Relaxed crystal structures

Ca5Au2Sb (I4/mcm), relaxed in r2SCAN+rVV10:
{"group": "I4/mcm", "cell": {"a": 7.915, "c": 14.504}, "sites": [["Ca", "4c", 0, 0, 0], ["Ca", "16l", 0.1688, 0.6688, 0.1397], ["Au", "8h", 0.3728, 0.8728, 0], ["Sb", "4a", 0, 0, 0.25]]}

Ti2Ni3Ir3 (Pmmm), relaxed in r2SCAN+rVV10:
{"group": "Pmmm", "cell": {"a": 3.626, "b": 3.752, "c": 7.546}, "sites": [["Ti", "2q", 0, 0, 0.2472], ["Ni", "1b", 0.5, 0, 0], ["Ni", "1e", 0, 0.5, 0], ["Ni", "1g", 0, 0.5, 0.5], ["Ir", "1d", 0.5, 0, 0.5], ["Ir", "2t", 0.5, 0.5, 0.2408]]}

Ti2Ni3Ir3 (P4mm), relaxed in r2SCAN+rVV10:
{"group": "P4mm", "cell": {"a": 3.772, "c": 7.229}, "sites": [["Ti", "1a", 0, 0, 0], ["Ni", "1b", 0.5, 0.5, 0.0046], ["Ni", "2c", 0.5, 0, 0.2361], ["Ti", "1a", 0, 0, 0.4879], ["Ir", "1b", 0.5, 0.5, 0.4766], ["Ir", "2c", 0.5, 0, 0.7522]]}

HfB2 (P6/mmm), no spin, relaxed in r2SCAN+rVV10:
{"group": "P6/mmm", "cell": {"a": 3.132, "c": 3.471}, "sites": [["Hf", "1a", 0, 0, 0], ["B", "2d", "1/3", "2/3", 0.5]]}
